Relaxed crystal structures

Mo2IrB2 (Pnnm), relaxed in revTPSS:
{"group": "Pnnm", "cell": {"a": 7.322, "b": 9.368, "c": 3.229}, "sites": [["Mo", "4g", 0.072, 0.1383, 0], ["Mo", "4g", 0.3115, 0.8691, 0], ["Ir", "4g", 0.1218, 0.6103, 0], ["B", "4g", 0.3759, 0.2624, 0], ["B", "4g", 0.3828, 0.4603, 0]]}
